Relaxed surfaces of SSe5 (C2)

Miller indices refer to the conventional cell with roughly a = 7.4 Å, b = 4.3 Å, c = 29.6 Å, beta = 90.1°. A slab's termination, or an adsorbate's site, needn't be the most stable one. Unless it was free, the lattice is the bulk crystal's, which may come from another functional.

A (100) slab (9 S and 45 Se atoms), relaxed in r2SCAN+rVV10:
54
Lattice="4.3088 0 0 0 29.5468 0 0 0 23.1295" pbc="T T F"
Se 3.875 23.127 6.914
S 3.987 28.058 6.903
Se 3.818 3.051 6.972
Se 3.817 8.06 7.025
Se 3.831 13.082 7.007
Se 3.85 18.108 6.97
S 0.884 -0.002 7.64
Se 0.994 24.83 7.727
Se 0.939 4.744 7.814
Se 0.932 9.756 7.846
Se 0.945 14.783 7.821
Se 0.965 19.81 7.78
S 3.953 1.431 8.489
Se 3.852 26.532 8.542
Se 3.81 21.5 8.634
Se 3.779 6.4 8.718
Se 3.774 11.438 8.715
Se 3.789 16.469 8.682
Se 1.62 13.127 10.73
Se 1.627 18.17 10.696
Se 1.648 23.208 10.668
Se 1.67 3.05 10.776
Se 1.631 8.086 10.757
S 1.814 28.151 10.766
Se 3.101 19.853 11.537
Se 3.123 24.883 11.521
S 3.061 0.04 11.565
Se 3.123 4.744 11.608
Se 3.101 9.774 11.593
Se 3.094 14.814 11.565
S 1.814 1.477 12.363
Se 1.627 11.458 12.433
Se 1.62 16.5 12.4
Se 1.631 21.541 12.373
Se 1.67 26.578 12.353
Se 1.648 6.419 12.462
Se 3.789 13.158 14.448
Se 3.774 18.19 14.415
Se 3.779 23.227 14.412
Se 3.81 8.127 14.496
Se 3.852 3.095 14.588
S 3.953 28.196 14.641
Se 0.965 9.817 15.349
Se 0.945 14.844 15.309
Se 0.932 19.871 15.283
Se 0.939 24.883 15.316
Se 0.994 4.797 15.402
S 0.884 0.082 15.49
Se 3.831 16.546 16.122
Se 3.817 21.567 16.104
S 3.987 1.569 16.226
Se 3.875 6.5 16.215
Se 3.85 11.52 16.159
Se 3.818 26.576 16.158

A (110) slab (9 S and 45 Se atoms), relaxed in r2SCAN+rVV10 with the first 18 atoms held:
54
Lattice="4.3219 0 0 0.0917 29.5467 0 0 0 23.09" pbc="T T F"
Se 2.689 4.732 10.701
Se 2.698 9.753 10.701
Se 2.704 14.778 10.696
Se 2.711 19.804 10.691
Se 2.723 24.825 10.685
S 2.608 0.005 10.784
Se 1.225 3.052 11.55
Se 1.231 13.105 11.549
Se 1.237 18.131 11.544
Se 1.244 23.155 11.539
S 1.412 28.098 11.488
Se 1.224 8.08 11.554
S 2.649 1.464 12.247
Se 2.697 6.407 12.405
Se 2.704 11.431 12.4
Se 2.711 16.456 12.394
Se 2.718 21.481 12.389
Se 2.728 26.51 12.372
S 0.378 0.022 6.949
Se 0.468 4.781 6.942
Se 0.486 9.788 6.971
Se 0.491 14.809 6.969
Se 0.499 19.832 6.966
Se 0.528 24.843 6.957
S 3.547 28.096 7.657
Se 3.378 3.07 7.756
Se 3.384 8.093 7.792
Se 3.39 13.114 7.792
Se 3.397 18.137 7.788
Se 3.408 23.158 7.783
S 0.466 1.46 8.435
Se 0.54 26.532 8.607
Se 0.527 6.413 8.66
Se 0.535 11.439 8.671
Se 0.542 16.462 8.666
Se 0.552 21.485 8.664
Se 0.538 4.718 14.449
Se 0.544 9.747 14.432
Se 0.547 14.772 14.426
Se 0.555 19.795 14.422
Se 0.568 24.817 14.434
S 0.55 29.542 14.601
Se 3.412 3.049 15.349
Se 3.4 8.072 15.313
Se 3.399 13.099 15.304
Se 3.407 18.123 15.299
Se 3.415 23.144 15.301
S 3.59 28.078 15.31
S 0.477 1.452 16.064
Se 0.503 6.38 16.14
Se 0.499 11.401 16.128
Se 0.505 16.425 16.123
Se 0.515 21.445 16.122
Se 0.531 26.453 16.151

A (310) slab (15 S and 75 Se atoms), relaxed in r2SCAN+rVV10 with the first 36 atoms held:
90
Lattice="7.4706 0 0 0.053 29.5467 0 0 0 24.0484" pbc="T T F"
S 3.71 28.068 10.463
Se 3.726 3.022 10.572
Se 3.739 8.05 10.589
Se 3.743 13.075 10.598
Se 3.747 18.101 10.607
Se 3.751 23.125 10.616
S 0.683 1.43 11.306
Se 6.614 4.702 11.272
Se 0.849 6.373 11.274
Se 6.622 9.723 11.278
Se 0.853 11.398 11.283
Se 6.626 14.748 11.287
Se 0.857 16.423 11.292
Se 6.63 19.773 11.296
Se 0.861 21.448 11.3
Se 6.633 24.794 11.3
Se 0.853 26.476 11.305
S 6.74 29.521 11.338
S 7.437 28.062 12.624
Se 7.454 3.016 12.733
Se 7.467 8.044 12.75
Se 7.471 13.069 12.759
Se 7.475 18.094 12.768
Se 7.479 23.118 12.777
Se 2.871 4.695 13.433
Se 4.577 6.367 13.435
Se 2.88 9.716 13.439
Se 4.581 11.391 13.444
Se 2.884 14.741 13.448
S 4.411 1.424 13.467
Se 4.585 16.416 13.453
Se 2.887 19.767 13.457
Se 4.589 21.441 13.461
Se 2.891 24.788 13.461
Se 4.581 26.469 13.466
S 2.997 29.515 13.499
S 6.75 0.002 6.932
S 0.7 1.478 6.937
Se 6.664 4.716 6.979
Se 0.824 6.404 6.989
Se 6.679 9.726 7.005
Se 0.821 11.423 7.01
Se 6.681 14.75 7.018
Se 0.823 16.447 7.022
Se 6.685 19.774 7.028
Se 0.829 21.469 7.029
Se 6.695 24.786 6.998
Se 0.846 26.486 6.999
S 7.446 28.1 8.267
Se 7.469 3.02 8.416
Se 7.484 8.055 8.497
Se 7.484 13.082 8.516
Se 7.488 18.107 8.528
Se 7.491 23.139 8.522
S 4.397 1.452 9.103
Se 2.899 4.695 9.103
Se 4.565 6.392 9.095
Se 2.917 9.716 9.097
Se 4.575 11.418 9.102
Se 2.92 14.741 9.107
Se 4.579 16.443 9.111
Se 2.925 19.766 9.115
Se 4.583 21.468 9.119
Se 2.936 24.786 9.117
Se 4.587 26.495 9.136
S 3.025 29.518 9.143
S 3.692 28.053 14.78
Se 3.714 3.007 14.876
Se 3.725 8.038 14.889
Se 3.73 13.063 14.897
Se 3.734 18.088 14.906
Se 3.74 23.114 14.914
Se 6.614 4.696 15.602
Se 0.853 6.361 15.581
Se 6.609 9.717 15.591
Se 0.85 11.382 15.589
Se 6.61 14.742 15.594
Se 0.853 16.406 15.597
Se 6.612 19.765 15.601
Se 0.85 21.434 15.616
Se 6.609 24.789 15.613
S 0.673 1.396 15.664
Se 0.818 26.468 15.675
S 6.69 29.513 15.742
Se 0.048 3.032 17.024
Se 7.475 8.04 17.006
Se 7.467 13.06 17.01
Se 7.466 18.083 17.017
Se 7.45 23.101 17.037
S 7.368 28.028 16.987

A (20-1) slab (18 S and 90 Se atoms), relaxed in r2SCAN+rVV10 with the first 42 atoms held:
108
Lattice="8.6177 0 0 -2.1544 29.7967 0 0 0 26.3029" pbc="T T F"
Se 3.129 6.145 11.288
Se 7.438 6.145 11.288
Se 1.655 12.896 11.281
Se 5.963 12.896 11.281
S -0.38 29.707 11.294
S 3.929 29.707 11.294
Se -0.5 24.79 11.81
Se 3.809 24.79 11.81
S 3.025 1.453 11.866
S 7.334 1.453 11.866
Se 1.655 7.913 11.923
Se 5.963 7.913 11.923
S 1.775 2.996 12.438
S 6.084 2.996 12.438
Se 0.975 26.558 12.445
Se 5.284 26.558 12.445
Se -0.5 19.807 12.452
Se 3.809 19.807 12.452
Se -0.5 14.823 13.094
Se 3.809 14.823 13.094
Se 0.972 21.578 13.082
Se 5.281 21.578 13.082
Se -0.487 28.335 13.067
Se 3.821 28.335 13.067
Se -0.5 9.839 13.735
Se 3.809 9.839 13.735
Se 0.972 16.594 13.724
Se 5.281 16.594 13.724
Se -0.5 23.349 13.712
Se 3.809 23.349 13.712
Se 3.821 4.852 14.38
Se 8.13 4.852 14.38
Se 0.972 11.61 14.366
Se 5.281 11.61 14.366
Se -0.5 18.365 14.354
Se 3.809 18.365 14.354
S 3.929 0.395 15.009
S 8.238 0.395 15.009
Se 0.975 6.629 15.003
Se 5.284 6.629 15.003
Se -0.5 13.381 14.996
Se 3.809 13.381 14.996
Se -0.117 3.736 6.83
Se 3.861 3.991 6.976
Se 1.648 5.114 7.325
S 1.7 29.088 7.413
S 6.058 29.052 7.492
Se 5.047 5.737 7.65
S 5.06 0.894 7.904
S 0.859 0.777 8.011
Se 1.676 24.233 8.074
Se 5.967 24.21 8.1
S 8.315 2.395 8.597
S 3.928 2.371 8.734
Se 1.691 19.276 8.741
Se -1.226 25.995 8.695
Se 3.105 26.026 8.663
Se 6 19.267 8.753
Se -1.196 21.055 9.349
Se 3.112 21.065 9.339
Se 1.653 27.814 9.257
Se 5.938 27.767 9.325
Se 1.702 14.309 9.38
Se 6.016 14.309 9.383
Se 1.707 9.325 10.02
Se 6.01 9.324 10.021
Se 3.125 16.095 9.984
Se 7.44 16.093 9.994
Se 1.646 22.839 9.988
Se 5.95 22.818 10.013
Se 3.12 11.119 10.626
Se 7.429 11.117 10.628
Se 1.658 17.864 10.644
Se 1.709 4.351 10.664
Se 5.991 4.366 10.66
Se 5.967 17.858 10.656
Se 1.64 25.281 15.511
Se 5.947 25.277 15.517
S 0.859 1.947 15.628
S 5.168 1.946 15.629
Se -0.459 8.411 15.631
Se 3.83 8.4 15.618
Se 1.64 20.335 16.148
S 3.961 3.514 16.178
S 8.269 3.514 16.179
Se 5.945 20.318 16.164
Se -1.2 27.041 16.176
Se 3.111 27.043 16.175
Se 1.551 15.406 16.77
Se -1.204 22.087 16.818
Se 3.113 22.096 16.81
Se 1.668 28.827 16.763
Se 5.978 28.828 16.763
Se 5.984 15.363 16.855
Se 3.051 17.134 17.449
Se 1.685 23.876 17.416
Se 5.992 23.872 17.423
Se 5.704 10.44 17.526
Se -1.191 17.155 17.483
Se 1.991 10.335 17.88
Se 1.67 18.943 18.062
Se 5.967 18.921 18.073
Se 3.112 12.421 18.158
Se 7.205 12.111 18.36
Se 1.506 14.051 18.706
Se 5.966 14.048 18.83
Se 5.125 8.815 19.093
Se 2.898 9.379 19.786

A (203) slab (18 S and 90 Se atoms), relaxed in r2SCAN+rVV10 with the first 42 atoms held:
108
Lattice="8.6177 0 0 2.1544 31.5748 0 0 0 24.5282" pbc="T T F"
Se 3.129 3.091 10.456
Se 7.438 3.091 10.456
Se 0.972 13.806 10.511
Se 5.281 13.806 10.511
Se 3.129 24.521 10.566
Se 7.438 24.521 10.566
Se 1.655 6.519 10.848
Se 5.964 6.519 10.848
Se 3.809 17.239 10.901
Se 8.118 17.239 10.901
S 6.084 27.841 11.033
S 10.393 27.841 11.033
Se 1.655 4.352 11.848
Se 5.963 4.352 11.848
Se 3.809 15.072 11.901
Se 8.118 15.072 11.901
Se 5.976 25.796 11.952
Se 10.285 25.796 11.952
Se 3.126 7.785 12.238
Se 7.435 7.785 12.238
Se 5.281 18.505 12.29
Se 9.589 18.505 12.29
S 3.025 28.933 12.264
S 7.334 28.933 12.264
Se 3.821 0.494 12.576
Se 8.13 0.494 12.576
Se 1.655 11.218 12.628
Se 5.963 11.218 12.628
Se 3.809 21.938 12.68
Se 8.118 21.938 12.68
S 6.084 30.024 13.495
S 10.393 30.024 13.495
Se 1.655 9.051 13.627
Se 5.963 9.051 13.627
Se 3.809 19.771 13.68
Se 8.118 19.771 13.68
Se 0.975 1.769 13.962
Se 5.284 1.769 13.962
Se 3.126 12.485 14.017
Se 7.435 12.485 14.017
Se 5.284 23.2 14.072
Se 9.593 23.2 14.072
Se 1.911 5.017 7.012
Se 4.12 7.928 7.106
Se 4.08 15.741 7.057
Se 6.337 26.475 7.1
Se 6.283 18.654 7.159
S 8.649 29.212 7.293
Se 8.219 7.838 7.356
Se 1.757 18.549 7.414
S 4.072 29.17 7.409
Se 3.848 5.74 8.06
Se 6.015 16.464 8.109
Se 8.589 5.685 8.201
Se 4.364 27.138 8.226
Se 8.241 27.171 8.219
Se 2.138 16.395 8.251
S 5.279 30.368 8.572
Se 5.278 9.138 8.731
Se 1.037 9.178 8.676
Se 3.191 19.897 8.728
Se 7.439 19.864 8.785
S 9.543 30.293 8.759
Se 6.027 1.865 8.992
Se 1.694 1.819 9.059
Se 8.162 12.516 9.135
Se 3.87 12.559 9.074
Se 6.034 23.285 9.115
Se 1.7 23.237 9.185
S 4.051 31.345 9.916
S 8.172 31.401 9.87
Se 3.769 10.414 10.083
Se 8.189 10.368 10.127
Se 5.926 21.143 10.129
Se 1.726 21.09 10.178
Se 3.781 5.162 14.396
Se 8.177 5.186 14.356
Se 1.713 15.911 14.402
Se 5.936 15.884 14.444
S 8.397 26.539 14.62
S 3.859 26.461 14.652
Se 3.864 3.016 15.389
Se 8.178 3.04 15.369
Se 6.018 13.738 15.439
Se 1.707 13.765 15.411
Se 8.141 24.49 15.44
Se 3.884 24.423 15.549
Se 1.029 6.388 15.793
Se 5.287 6.436 15.755
Se 3.182 17.106 15.846
Se 7.446 17.152 15.803
S 5.239 27.567 15.752
S 9.617 27.496 15.984
Se 8.593 9.889 16.272
Se 2.13 20.606 16.333
Se 3.943 30.689 16.299
Se 8.69 30.723 16.329
Se 3.853 9.836 16.42
Se 6.009 20.545 16.469
Se 8.223 7.736 17.117
S 8.401 28.69 17.144
Se 1.758 18.451 17.172
S 4.364 28.65 17.228
Se 4.117 7.645 17.371
Se 6.279 18.358 17.424
Se 10.671 31.391 17.436
Se 1.914 10.557 17.464
Se 4.073 21.266 17.522
